Relaxed point defects in Zn4AgLiAl2O8 (Pm)

Each is one defect in a periodic cell, named by the atoms that it adds and removes. Nearby atoms may have rearranged, and its site needn't be the most stable one. Unless it was free, the lattice is the bulk crystal's, which may come from another functional.

O in place of one Al atom (Ag4Al7Li4O33Zn16, charge -3), loosely relaxed in r2SCAN:
64
Lattice="-5.437 -6.5586 5.1707 5.437 -6.5586 -5.1707 5.4513 -6.5586 5.2427" pbc="T T T"
O 4.448 -6.6 -3.466
Zn 3.636 -8.167 -2.561
Zn 3.619 -5.01 -2.649
Al 6.454 -9.82 -2.544
O 1.31 -9.794 -1.127
O 6.719 -9.831 -0.813
O 1.333 -3.27 -0.835
O 3.546 -5.315 -0.685
O 3.643 -11.726 -0.645
O 9.06 -11.728 -0.612
O 3.642 -7.973 -0.625
O 0.686 -6.508 -0.649
Zn 1.729 -11.452 -0.193
Zn 1.733 -8.18 -0.03
Al 4.494 -6.6 0.043
Zn 1.75 -4.996 0.025
Zn 7.25 -11.485 0.063
Ag 4.538 -9.847 0.181
O -0.984 -6.498 1.719
O 4.541 -13.177 1.761
O 2.03 -11.747 1.774
O 1.831 -7.949 1.842
O 4.49 -6.511 1.801
O 1.763 -14.907 1.986
O 7.061 -11.359 2.014
O 1.763 -4.722 1.974
O 7.253 -14.707 2.102
O -1.408 -9.793 2.087
O -0.725 -3.267 2.342
O 4.702 -9.805 2.468
Zn -1.902 -8.04 2.528
Li 0.879 -6.531 2.526
Zn -1.837 -4.915 2.549
Zn 3.685 -14.774 2.608
Li 0.825 -13.091 2.584
Li 6.333 -13.111 2.632
Zn 3.797 -11.534 2.57
Zn 3.537 -8.158 2.56
Zn 3.681 -4.896 2.596
Al 6.47 -9.816 2.674
O 1.091 -11.151 2.808
O 3.602 -11.76 4.507
O 3.614 -7.909 4.534
O -1.877 -7.833 4.495
O -4.72 -6.57 4.543
O 3.622 -14.494 4.561
O 0.709 -13.233 4.628
Ag -0.828 -9.868 4.643
O 0.739 -6.49 4.573
Zn 1.663 -11.488 4.778
Zn 1.811 -14.725 5.244
Al 4.487 -13.112 5.192
Zn -3.678 -8.119 5.2
Zn 1.796 -8.009 5.233
Al -0.918 -6.542 5.167
Al 4.505 -6.544 5.179
Ag 4.54 -9.844 5.295
Ag 5.052 -16.378 5.479
O 1.184 -9.785 5.475
O 1.615 -14.836 7.196
O 1.786 -11.481 7.273
O -0.755 -9.829 7.426
Al 1.049 -9.832 7.385
Li 0.853 -13.087 7.731

O in place of one Al atom (Ag4Al7Li4O33Zn16, charge -5), loosely relaxed in r2SCAN:
64
Lattice="-5.437 -6.5586 5.1707 5.437 -6.5586 -5.1707 5.4513 -6.5586 5.2427" pbc="T T T"
O 4.544 -6.381 -3.388
Zn 3.669 -8.194 -3.046
Zn 3.548 -4.96 -2.578
O 3.976 -8.05 -1.1
O 1.225 -9.98 -0.988
O 1.365 -3.341 -0.861
O 6.624 -9.89 -0.808
Zn 1.833 -8.092 -0.772
O 9.043 -11.832 -0.651
O 3.598 -5.222 -0.651
O 3.707 -11.71 -0.625
Zn 1.785 -11.63 -0.07
Zn 7.25 -11.544 0.005
Al 4.475 -13.117 0.078
Al 9.957 -13.093 0.109
Al 4.241 -6.714 0.056
Zn 1.753 -5.168 0.053
Ag 4.372 -9.7 0.212
Ag -0.026 -9.746 0.7
O 2.472 -7.13 0.735
O -0.969 -6.589 1.66
O 4.377 -13.189 1.83
O 1.778 -11.762 1.818
O 4.622 -6.596 1.872
O 1.706 -14.965 2.019
O 7.11 -11.345 1.97
O 1.789 -4.751 2.001
Li 1.072 -6.932 2.132
O -0.727 -3.402 2.176
Zn 3.442 -8.161 2.297
O 4.661 -9.905 2.439
O -1.19 -9.766 2.403
O 7.152 -14.754 2.469
Li 6.203 -13.065 2.472
Zn -1.95 -8.057 2.54
Zn 3.44 -11.507 2.602
Zn -1.754 -4.997 2.589
Zn 3.687 -4.99 2.582
Al 0.964 -3.337 2.625
Zn 3.633 -14.833 2.651
Li 0.802 -13.099 2.672
Al 6.425 -9.88 2.668
O 1.732 -8.542 2.888
O 5.914 -12.923 4.379
O -1.946 -7.802 4.511
O -4.753 -6.687 4.538
O 3.513 -14.571 4.594
O 3.347 -11.838 4.561
O 0.605 -13.155 4.713
Zn 1.735 -8.246 4.744
Ag -0.747 -9.785 4.787
O 0.714 -6.544 4.811
Al 4.369 -13.149 5.123
Ag 4.599 -10.052 5.091
Zn 1.655 -14.741 5.188
Zn -3.72 -8.211 5.24
O 3.64 -8.03 5.214
Zn 1.584 -11.661 5.379
O 1.253 -9.822 5.719
O 1.621 -14.923 7.174
O 1.801 -11.577 7.421
O -0.784 -9.884 7.489
Al 1.015 -9.883 7.556
Li 0.865 -13.208 7.847

O in place of one Al atom (Ag4Al7Li4O33Zn16, charge -2, atomic moments summing to 1 μB), loosely relaxed in r2SCAN:
64
Lattice="-5.437 -6.5586 5.1707 5.437 -6.5586 -5.1707 5.4513 -6.5586 5.2427" pbc="T T T"
O 4.398 -6.576 -3.471
Al 6.467 -9.82 -2.551
Zn 3.639 -8.171 -2.598
Zn 3.579 -5.015 -2.602
O 1.066 -9.727 -0.98
O 6.698 -9.835 -0.816
O 1.312 -3.258 -0.833
O 3.768 -11.68 -0.675
O 3.627 -7.933 -0.666
O 9.123 -11.643 -0.576
O 3.566 -5.267 -0.631
Zn 1.78 -11.513 -0.522
Zn 1.737 -8.1 -0.084
Al 4.556 -13.08 0.004
Zn 7.265 -11.498 0.024
Al 4.506 -6.588 0.032
Zn 1.744 -4.968 0.039
Ag 4.525 -9.778 0.191
Ag -0.284 -9.789 0.712
O 2.09 -11.776 1.575
O -0.999 -6.492 1.678
O 4.58 -13.199 1.768
O 1.778 -8.01 1.816
O 4.493 -6.532 1.796
O 1.796 -14.907 2.006
O 7.123 -11.315 1.996
O 1.772 -4.739 1.995
O 7.226 -14.766 2.139
O -0.698 -3.23 2.258
Li 0.818 -13.142 2.443
Zn 3.817 -11.529 2.469
O 1.064 -11.161 2.475
O 4.702 -9.79 2.474
Li 0.882 -6.552 2.524
Zn -1.746 -4.881 2.505
Zn 3.708 -14.776 2.648
Li 6.354 -13.105 2.62
O -1.201 -9.764 2.596
Zn 3.494 -8.157 2.551
Zn -1.921 -7.988 2.55
Zn 3.685 -4.916 2.625
Al 6.466 -9.803 2.674
O 3.52 -11.831 4.396
Zn 1.582 -11.437 4.436
O 3.554 -7.886 4.525
O -1.906 -7.773 4.521
O -4.759 -6.626 4.536
O 3.692 -14.597 4.617
O 0.707 -13.205 4.552
O 6.125 -13.013 4.572
O 0.785 -6.547 4.596
Ag -0.958 -9.771 4.914
Al 4.467 -13.113 5.148
Zn 1.814 -14.709 5.182
Ag 4.449 -9.902 5.215
Zn -3.703 -8.121 5.225
Al 4.475 -6.538 5.171
Zn 1.763 -8.117 5.268
O 1.245 -9.95 5.539
O 1.677 -14.864 7.152
O -0.78 -9.843 7.312
Al 1.024 -9.862 7.481
Li 0.841 -13.142 7.747
O 1.793 -11.471 7.666

O in place of one Al atom (Ag4Al7Li4O33Zn16, charge -4, atomic moments summing to 0.9 μB), relaxed in r2SCAN:
64
Lattice="-5.437 -6.5586 5.1707 5.437 -6.5586 -5.1707 5.4513 -6.5586 5.2427" pbc="T T T"
O 4.529 -6.396 -3.428
Zn 3.668 -8.199 -3.063
Zn 3.587 -4.953 -2.594
O 3.898 -8.064 -1.115
O 6.58 -9.887 -0.816
Zn 1.794 -8.104 -0.808
O 1.335 -3.348 -0.848
O 9.039 -11.802 -0.667
O 3.675 -11.709 -0.669
O 3.554 -5.264 -0.65
Zn 1.733 -11.606 -0.211
Zn 7.253 -11.515 0.002
Zn 1.707 -5.181 0.043
Al 4.452 -13.094 0.062
Al 9.945 -13.085 0.063
Al 4.218 -6.754 0.057
Ag 4.326 -9.71 0.205
O 2.456 -7.178 0.765
Ag 0.782 -9.519 1.337
O -0.961 -6.612 1.647
O 1.778 -11.678 1.736
O 4.359 -13.186 1.816
O 4.626 -6.597 1.867
O 1.699 -14.956 2.01
O 7.156 -11.325 1.975
O 1.759 -4.765 1.999
O -0.738 -3.389 2.138
Li 1.099 -6.746 2.214
O 7.142 -14.781 2.381
Li 6.211 -13.068 2.435
O 4.656 -9.89 2.432
Zn 3.476 -8.147 2.371
Zn -1.871 -8.125 2.52
Zn -1.749 -5.003 2.542
Li 0.812 -13.081 2.618
Zn 3.453 -11.54 2.573
Zn 3.668 -5.001 2.578
Al 0.947 -3.328 2.612
Zn 3.614 -14.829 2.663
Al 6.426 -9.879 2.673
O -0.97 -9.803 2.684
O 1.714 -8.431 2.967
O 6.498 -16.509 4.242
O 5.921 -12.966 4.352
O 3.336 -11.902 4.521
O -1.942 -7.81 4.508
O 3.534 -14.636 4.601
O 0.578 -13.19 4.692
O 0.701 -6.517 4.819
Zn 1.689 -8.219 4.864
Ag -0.979 -9.833 4.951
Al 4.376 -13.198 5.107
Ag 4.526 -10.085 5.071
O 3.632 -8.021 5.095
Zn 1.666 -14.754 5.177
Zn -3.734 -8.207 5.228
Zn 1.581 -11.706 5.364
O 1.176 -9.874 5.643
O 1.694 -14.953 7.174
O -0.843 -9.883 7.321
O 1.795 -11.563 7.408
Al 0.977 -9.894 7.521
Li 0.888 -13.227 7.821
O 0.694 -13.251 9.754

Li in place of one O atom (Ag4Al8Li5O31Zn16, charge +1), loosely relaxed in r2SCAN:
64
Lattice="-5.437 -6.5586 5.1707 5.437 -6.5586 -5.1707 5.4513 -6.5586 5.2427" pbc="T T T"
O 4.345 -6.548 -3.457
Al 6.483 -9.754 -2.595
Zn 3.648 -8.18 -2.612
Zn 3.651 -4.933 -2.589
O 6.817 -9.773 -0.854
O 1.238 -9.792 -0.771
O 1.143 -3.278 -0.781
O 3.669 -11.72 -0.684
O 3.656 -7.853 -0.661
O 9.042 -11.777 -0.626
O 0.768 -6.547 -0.594
O 3.65 -5.165 -0.634
Al 4.543 -13.07 0.013
Zn 1.861 -11.449 -0.014
Ag 4.608 -9.776 0.025
Zn 1.824 -8.114 0.037
Al 4.558 -6.513 0.041
Zn 1.806 -4.952 0.006
Zn 7.216 -11.487 0.052
Li 0.758 -13.063 1.683
O 4.48 -13.045 1.797
O -0.927 -6.571 1.762
O 4.472 -6.551 1.822
O 7.199 -14.911 2.037
O 1.802 -14.767 2.01
O 1.826 -11.412 2.043
O 7.22 -11.283 2.033
O 1.798 -8.39 1.999
O 1.789 -4.696 1.964
O -0.685 -3.223 2.179
O -0.693 -9.866 2.26
O 4.754 -9.787 2.292
Zn 3.783 -14.742 2.514
Zn -1.716 -4.9 2.533
Li 6.383 -13.094 2.603
Al 1.043 -9.883 2.621
Zn -1.697 -8.186 2.594
Zn 3.661 -8.166 2.629
Li 0.927 -6.548 2.592
Zn 3.637 -4.947 2.61
Al 6.48 -16.381 2.724
Zn 3.759 -11.42 2.707
Al 6.472 -9.82 2.701
Li 2.046 -13.242 3.407
O 3.485 -14.122 4.432
O 1.256 -9.85 4.372
O -1.802 -7.876 4.539
O 3.689 -8.069 4.603
O 0.787 -6.55 4.641
O 0.845 -13.053 4.8
O -4.692 -6.526 4.783
Ag 4.286 -10.409 5.054
Zn -3.634 -8.183 5.131
Ag 4.374 -16.216 5.215
Al 4.568 -12.985 5.243
Zn 1.801 -8.164 5.225
Al 4.447 -6.602 5.187
Zn 1.923 -11.428 5.318
Ag -0.893 -9.8 5.306
Zn 1.781 -14.751 5.374
O 1.83 -14.889 7.302
O 1.791 -11.315 7.291
O -0.707 -9.848 7.612
Li 0.917 -13.076 7.805

Li in place of one O atom (Ag4Al8Li5O31Zn16, charge +3), relaxed in r2SCAN:
64
Lattice="-5.437 -6.5586 5.1707 5.437 -6.5586 -5.1707 5.4513 -6.5586 5.2427" pbc="T T T"
O 4.362 -6.561 -3.451
Zn 3.64 -8.204 -2.657
Zn 3.631 -4.939 -2.627
O 6.832 -9.771 -0.863
O 1.208 -3.302 -0.82
O 1.198 -9.806 -0.718
O 3.692 -7.927 -0.697
O 3.647 -5.174 -0.674
O 3.625 -11.761 -0.595
O 9.089 -11.707 -0.605
O 0.836 -6.58 -0.581
Zn 1.729 -11.548 -0.044
Zn 7.231 -11.509 0.021
Ag 4.667 -9.826 -0.03
Al 4.511 -6.548 -0.014
Zn 1.826 -4.943 0.022
Zn 1.924 -8.174 0.053
O 4.514 -13.096 1.747
O -0.938 -6.564 1.823
O 4.501 -6.523 1.764
O 1.77 -14.859 1.962
O 7.199 -14.924 2.037
O 1.848 -11.426 2.027
Zn 3.812 -11.33 1.972
O 7.202 -11.297 1.994
O 1.808 -8.382 2
O 1.795 -4.764 1.977
Li 0.693 -13.246 2.179
O -0.707 -3.302 2.198
O -0.658 -9.866 2.29
O 4.732 -9.762 2.405
Zn 3.66 -14.693 2.535
Li 6.388 -13.103 2.587
Al 1.091 -9.887 2.622
Zn -1.751 -8.234 2.616
Zn 3.663 -8.089 2.629
Li 0.992 -6.55 2.625
Zn -1.76 -4.922 2.605
Zn 3.659 -4.936 2.619
Al 1.048 -3.263 2.565
Al 6.49 -9.824 2.669
Al 6.441 -16.336 2.781
Li 2.283 -12.622 3.574
O 3.441 -13.872 4.403
O 1.481 -9.93 4.359
O -1.8 -7.959 4.54
O 0.783 -13.027 4.643
O 3.632 -7.951 4.572
O -4.71 -6.58 4.641
O 0.795 -6.571 4.599
Ag 4.403 -10.057 5.13
Zn -3.664 -8.177 5.145
Al -0.877 -6.599 5.132
Zn 1.8 -8.157 5.234
Al 4.477 -6.557 5.198
Ag 4.411 -16.217 5.269
Zn 1.773 -14.688 5.268
Ag -0.886 -9.86 5.321
Al 4.757 -13.368 5.384
Zn 1.3 -11.379 5.554
O 1.828 -14.901 7.208
O 1.754 -11.309 7.375
O -0.739 -9.776 7.625
Li 0.896 -13.152 7.868

Li in place of one O atom (Ag4Al8Li5O31Zn16, charge +2, atomic moments summing to 0.6 μB), loosely relaxed in r2SCAN:
64
Lattice="-5.437 -6.5586 5.1707 5.437 -6.5586 -5.1707 5.4513 -6.5586 5.2427" pbc="T T T"
O 4.347 -6.543 -3.455
Al 6.48 -9.752 -2.591
Zn 3.66 -8.18 -2.621
Zn 3.647 -4.934 -2.594
O 1.21 -9.786 -0.751
O 6.793 -9.762 -0.842
O 1.129 -3.293 -0.766
O 3.662 -11.74 -0.657
O 3.667 -7.881 -0.663
O 9.047 -11.758 -0.622
O 0.79 -6.531 -0.592
O 3.659 -5.166 -0.637
Zn 1.825 -11.473 -0.061
Zn 7.214 -11.483 0.046
Zn 1.844 -8.116 0.036
Al 4.539 -6.528 0.042
Zn 1.832 -4.937 0.029
Ag 4.598 -9.8 0.054
Li 0.754 -13.078 1.666
O 4.513 -13.075 1.774
O -0.934 -6.557 1.783
O 4.473 -6.543 1.823
O 7.206 -14.912 2.039
O 1.8 -14.763 2.016
O 1.827 -11.43 2.029
O 7.212 -11.282 2.029
O 1.803 -8.389 1.991
O 1.791 -4.695 1.98
O -0.688 -3.233 2.167
O -0.678 -9.863 2.276
Zn 3.766 -11.406 2.402
O 4.742 -9.777 2.362
Zn 3.765 -14.738 2.521
Li 6.405 -13.094 2.603
Al 1.063 -9.887 2.604
Zn -1.705 -8.195 2.6
Zn 3.647 -8.126 2.642
Li 0.952 -6.538 2.6
Zn -1.703 -4.885 2.564
Zn 3.641 -4.936 2.613
Al 6.47 -16.358 2.744
Al 6.481 -9.824 2.717
Li 2.014 -13.213 3.396
O 3.464 -14.031 4.42
O 1.378 -9.874 4.352
O -1.794 -7.918 4.546
O 3.682 -8.053 4.606
O 0.797 -6.556 4.619
O 0.829 -13.061 4.805
O -4.695 -6.545 4.773
Ag 4.254 -10.355 5.033
Zn -3.634 -8.2 5.139
Ag 4.362 -16.214 5.224
Zn 1.809 -8.144 5.236
Al 4.444 -6.59 5.19
Al -0.88 -6.548 5.158
Al 4.621 -13.04 5.282
Ag -0.814 -9.825 5.28
Zn 1.788 -14.748 5.373
Zn 1.719 -11.426 5.415
O 1.827 -14.893 7.303
O 1.797 -11.308 7.337
O -0.709 -9.831 7.596
Li 0.906 -13.107 7.838

Li in place of one Al atom (Ag4Al7Li5O32Zn16, charge -1, atomic moments summing to 0.9 μB), relaxed in r2SCAN:
64
Lattice="-5.437 -6.5586 5.1707 5.437 -6.5586 -5.1707 5.4513 -6.5586 5.2427" pbc="T T T"
O 4.43 -6.55 -3.455
Zn 3.64 -8.18 -2.642
Zn 3.568 -5.008 -2.58
O 1.194 -9.839 -0.951
O 1.304 -3.28 -0.851
O 6.687 -9.839 -0.834
O 3.625 -11.738 -0.697
O 3.626 -7.942 -0.696
O 9.114 -11.635 -0.618
O 0.727 -6.57 -0.644
O 3.559 -5.256 -0.614
Al 4.502 -13.086 0.011
Zn 1.774 -11.498 -0.002
Zn 7.238 -11.506 0.01
Zn 1.774 -8.18 -0.002
Al 4.502 -6.594 0.012
Zn 1.719 -4.992 0.015
Ag 4.513 -9.84 0.162
O -1.008 -6.57 1.714
O 4.493 -13.132 1.781
O 4.493 -6.546 1.783
O 1.775 -11.493 1.906
O 1.775 -8.186 1.906
O 1.766 -14.918 1.979
O 7.212 -14.885 1.993
O 7.157 -11.332 1.99
O 1.766 -4.76 1.979
O -0.735 -3.281 2.269
O 4.687 -9.84 2.436
Li 0.886 -13.074 2.536
Li 0.886 -6.605 2.535
Zn -1.797 -4.941 2.528
Zn 3.671 -14.756 2.567
Li 6.308 -13.118 2.583
Zn 3.563 -11.511 2.565
O -0.95 -9.839 2.575
Li 1.074 -9.84 2.611
Zn 3.564 -8.168 2.565
Zn -1.87 -8.113 2.59
Zn 3.671 -4.921 2.567
Al 1.003 -3.281 2.598
Al 6.441 -9.839 2.658
O 3.608 -11.849 4.52
O 1.342 -9.84 4.499
O 3.609 -7.832 4.521
O -4.711 -6.55 4.528
O 3.678 -14.604 4.552
O 0.736 -13.156 4.602
O -1.878 -7.865 4.556
O 0.737 -6.523 4.602
Ag -0.766 -9.84 4.887
Zn 1.801 -14.731 5.181
Al 4.519 -13.184 5.18
Zn 1.78 -11.572 5.172
Ag 4.445 -9.84 5.202
Zn -3.718 -8.128 5.186
Zn 1.78 -8.108 5.171
Al 4.518 -6.496 5.181
Ag 4.795 -16.399 5.629
O 1.72 -14.905 7.16
O 1.775 -11.352 7.165
O -0.715 -9.839 7.24
Al 1.011 -9.839 7.711
Li 0.871 -13.119 7.755

Ag in place of one O atom (Ag5Al8Li4O31Zn16, charge +1), loosely relaxed in r2SCAN:
64
Lattice="-5.437 -6.5586 5.1707 5.437 -6.5586 -5.1707 5.4513 -6.5586 5.2427" pbc="T T T"
O 4.39 -6.61 -3.495
Zn 3.696 -4.957 -2.658
Zn 3.581 -8.169 -2.555
Al 6.449 -9.83 -2.532
O 1.294 -3.241 -0.955
O 1.301 -9.812 -0.904
O 6.702 -9.815 -0.802
O 9.059 -11.726 -0.667
O 3.61 -5.204 -0.714
O 3.678 -11.662 -0.561
O 3.659 -7.949 -0.623
O 0.756 -6.517 -0.648
Zn 1.777 -11.504 -0.08
Zn 1.772 -8.122 -0.059
Al 4.531 -6.534 -0.052
Zn 1.785 -4.925 -0.05
Zn 7.218 -11.524 -0.018
Ag 4.65 -9.745 0.532
O 4.474 -13.291 1.75
O -0.947 -6.489 1.701
O 4.515 -6.464 1.717
O 1.554 -11.428 1.916
O 7.287 -11.319 1.947
O 1.695 -8.327 1.912
O 1.76 -4.729 1.936
O 1.761 -14.897 1.963
O 7.209 -14.913 1.955
O -0.741 -9.812 2.347
Zn 3.584 -8.003 2.421
O -0.742 -3.279 2.419
Li 0.667 -13.209 2.51
Al 6.661 -9.776 2.517
Zn -1.717 -8.105 2.518
Li 0.874 -6.524 2.524
Zn 3.677 -14.927 2.576
Li 6.332 -13.098 2.56
Zn 3.099 -12.29 2.573
Al 1.012 -9.84 2.572
Zn -1.774 -4.951 2.643
Zn 3.634 -4.936 2.561
Ag 4.308 -10.243 3.085
O 1.386 -9.845 4.287
O 3.61 -7.872 4.42
O 3.649 -14.457 4.489
O 0.762 -13.085 4.531
O 3.576 -11.795 4.472
O -1.841 -7.849 4.455
O -4.698 -6.544 4.535
O 0.754 -6.551 4.573
Zn 1.799 -14.663 5.135
Zn -3.653 -8.121 5.133
Al 4.506 -6.534 5.143
Al 4.544 -13.102 5.174
Zn 1.757 -11.505 5.233
Ag -0.875 -9.797 5.156
Zn 1.787 -8.138 5.154
Al -0.909 -6.542 5.151
Ag 4.577 -16.388 5.298
Ag 4.665 -9.523 5.547
O 1.875 -14.817 7.106
O 1.826 -11.337 7.178
O -0.674 -9.916 7.45
Li 0.917 -13.098 7.742
Al 1.057 -9.848 7.775

Ag in place of one O atom (Ag5Al8Li4O31Zn16, charge +3), relaxed in r2SCAN:
64
Lattice="-5.437 -6.5586 5.1707 5.437 -6.5586 -5.1707 5.4513 -6.5586 5.2427" pbc="T T T"
O 4.464 -6.594 -3.435
Zn 3.628 -4.988 -2.656
Zn 3.639 -8.187 -2.646
O 6.971 -9.797 -0.866
O 1.245 -3.316 -0.878
O 1.15 -9.82 -0.765
O 3.622 -7.979 -0.688
O 3.608 -5.213 -0.699
O 3.615 -11.767 -0.552
O 9.119 -11.739 -0.592
O 0.823 -6.615 -0.559
Zn 1.641 -11.582 -0.132
Ag 4.817 -9.767 -0.087
Zn 7.252 -11.563 0.017
Al 4.432 -6.598 -0.014
Zn 1.79 -4.97 0.004
Zn 1.88 -8.233 0.061
O 4.536 -13.114 1.706
Zn 3.715 -11.347 1.659
O 4.445 -6.55 1.762
O 1.753 -14.889 1.938
O 1.767 -11.351 1.88
O -0.958 -6.593 1.879
O 7.207 -14.931 2.006
O 7.199 -11.344 1.977
O 1.764 -8.369 2.008
O 1.792 -4.784 1.959
O -0.723 -9.872 2.272
O 4.689 -9.834 2.335
O -0.697 -3.332 2.365
Zn 3.608 -14.625 2.539
Li 0.857 -13.136 2.517
Li 6.345 -13.11 2.576
Al 1.027 -9.881 2.578
Al 6.452 -9.871 2.618
Zn -1.835 -8.267 2.611
Zn 3.646 -8.152 2.614
Li 0.993 -6.557 2.62
Zn -1.809 -4.946 2.618
Zn 3.654 -4.944 2.633
Al 1.087 -3.284 2.589
Al 6.411 -16.328 2.736
Ag 3.162 -11.657 4.091
O 1.444 -9.978 4.326
O 3.459 -13.874 4.435
O -1.805 -7.987 4.525
O -4.72 -6.638 4.533
O 0.682 -13.091 4.619
O 3.618 -7.959 4.559
O 0.804 -6.598 4.565
Zn -3.665 -8.175 5.148
Al -0.865 -6.638 5.097
Zn 1.745 -14.643 5.221
Zn 1.784 -8.198 5.207
Al 4.51 -6.587 5.209
Ag 4.394 -16.231 5.256
Ag -1 -9.912 5.348
Ag 4.652 -9.775 5.367
Al 4.789 -13.484 5.464
Zn 1.117 -11.458 5.545
O 1.773 -14.931 7.161
O 1.714 -11.313 7.339
O -0.778 -9.746 7.611
Li 0.847 -13.208 7.815

Ag in place of one O atom (Ag5Al8Li4O31Zn16, charge -1), loosely relaxed in r2SCAN:
64
Lattice="-5.437 -6.5586 5.1707 5.437 -6.5586 -5.1707 5.4513 -6.5586 5.2427" pbc="T T T"
O 4.444 -6.62 -3.464
Zn 3.693 -4.991 -2.641
Al 6.454 -9.837 -2.468
Zn 3.626 -8.178 -2.513
O 4.689 -9.838 -2.417
O 1.443 -3.279 -1.054
O 1.303 -9.838 -0.9
O 6.816 -9.837 -0.754
O 3.571 -5.219 -0.698
O 9.1 -11.772 -0.638
O 0.728 -6.512 -0.647
O 3.614 -11.736 -0.548
O 3.614 -7.941 -0.547
Zn 1.714 -11.552 -0.086
Zn 1.715 -8.123 -0.086
Zn 7.236 -11.591 -0.049
Al 4.508 -6.528 -0.032
Zn 1.733 -4.9 -0.017
Ag 4.587 -9.838 0.587
O 4.514 -13.264 1.734
O -0.993 -6.498 1.707
O 4.515 -6.411 1.734
O 1.593 -11.381 1.902
O 7.301 -11.397 1.908
O 1.593 -8.294 1.902
O 1.752 -14.92 1.992
O 7.211 -14.893 2.002
O 1.752 -4.755 1.993
Zn 3.397 -11.867 2.407
O -0.767 -9.838 2.352
Al 6.689 -9.838 2.442
Zn 3.396 -7.807 2.407
Li 0.794 -13.17 2.525
Zn -1.744 -8.127 2.53
Li 0.794 -6.505 2.525
Zn 3.644 -14.813 2.602
Li 6.336 -13.1 2.577
Al 0.982 -9.838 2.566
Zn 3.644 -4.862 2.602
Zn -1.811 -4.939 2.657
Ag 4.404 -9.837 3.277
O 1.346 -9.838 4.279
O 3.538 -11.816 4.407
O 3.538 -7.861 4.407
O 3.665 -14.463 4.532
O 0.727 -13.088 4.538
O -1.865 -7.899 4.473
O -4.71 -6.605 4.524
O 0.726 -6.587 4.538
Zn 1.8 -14.642 5.121
Al -0.93 -6.59 5.138
Al 4.512 -13.066 5.17
Zn 1.772 -11.508 5.2
Ag -0.868 -9.838 5.181
Zn -3.704 -8.216 5.153
Zn 1.772 -8.167 5.2
Al 4.511 -6.61 5.17
Ag 4.545 -16.398 5.286
Ag 4.617 -9.84 5.782
O 1.864 -14.837 7.078
O 1.775 -11.34 7.173
O -0.692 -9.838 7.486
Li 0.899 -13.134 7.747
Al 1.043 -9.837 7.784

Ag in place of one O atom (Ag5Al8Li4O31Zn16, charge -3), loosely relaxed in r2SCAN:
64
Lattice="-5.437 -6.5586 5.1707 5.437 -6.5586 -5.1707 5.4513 -6.5586 5.2427" pbc="T T T"
O 4.497 -6.581 -3.426
Zn 3.628 -8.167 -2.586
Zn 3.705 -4.971 -2.645
Al 6.431 -9.837 -2.549
O 1.513 -3.282 -1.072
O 6.855 -9.838 -0.852
O 1.319 -9.838 -0.834
O 3.552 -5.214 -0.724
O 3.601 -11.765 -0.633
O 9.087 -11.761 -0.619
O 3.604 -7.912 -0.637
O 0.712 -6.555 -0.639
Zn 7.205 -11.587 -0.06
Al 4.494 -6.521 -0.057
Zn 1.704 -4.922 -0.056
Zn 1.768 -11.548 0.001
Zn 1.771 -8.126 0
Ag 4.703 -9.839 0.419
O 4.574 -13.438 1.674
O -0.948 -6.539 1.745
O 4.584 -6.222 1.668
O 7.336 -11.388 1.888
O 1.732 -14.914 1.954
O 1.592 -11.388 1.963
O 1.575 -8.285 1.959
O 1.73 -4.761 1.955
O 7.19 -14.903 2.051
O -0.752 -9.842 2.38
Al 6.667 -9.844 2.438
Li 0.834 -13.143 2.529
Zn 3.529 -11.945 2.485
Zn -1.733 -8.154 2.526
Zn 3.512 -7.706 2.478
Li 0.826 -6.53 2.529
Zn 3.61 -14.825 2.62
Li 6.304 -13.1 2.588
Al 0.999 -9.838 2.611
Zn -1.81 -4.95 2.588
Zn 3.611 -4.847 2.618
O -0.762 -3.28 2.597
Al 6.474 -16.396 2.685
Ag 4.374 -9.82 3.019
O 1.274 -9.839 4.344
O -1.885 -7.906 4.448
O 0.709 -13.105 4.498
O -4.723 -6.564 4.532
O 0.706 -6.572 4.5
O 3.649 -14.477 4.553
O 3.486 -11.813 4.628
O 3.486 -7.868 4.636
Zn 1.768 -14.65 5.112
Zn -3.734 -8.199 5.114
Al -0.946 -6.596 5.115
Al 4.505 -13.091 5.215
Zn 1.694 -11.523 5.245
Zn 1.693 -8.154 5.245
Al 4.507 -6.588 5.214
Ag 4.567 -16.398 5.319
Ag -0.94 -9.84 5.257
Ag 4.627 -9.842 5.569
O 1.896 -14.855 7.059
O 1.755 -11.33 7.222
O -0.696 -9.835 7.573
Li 0.868 -13.135 7.759
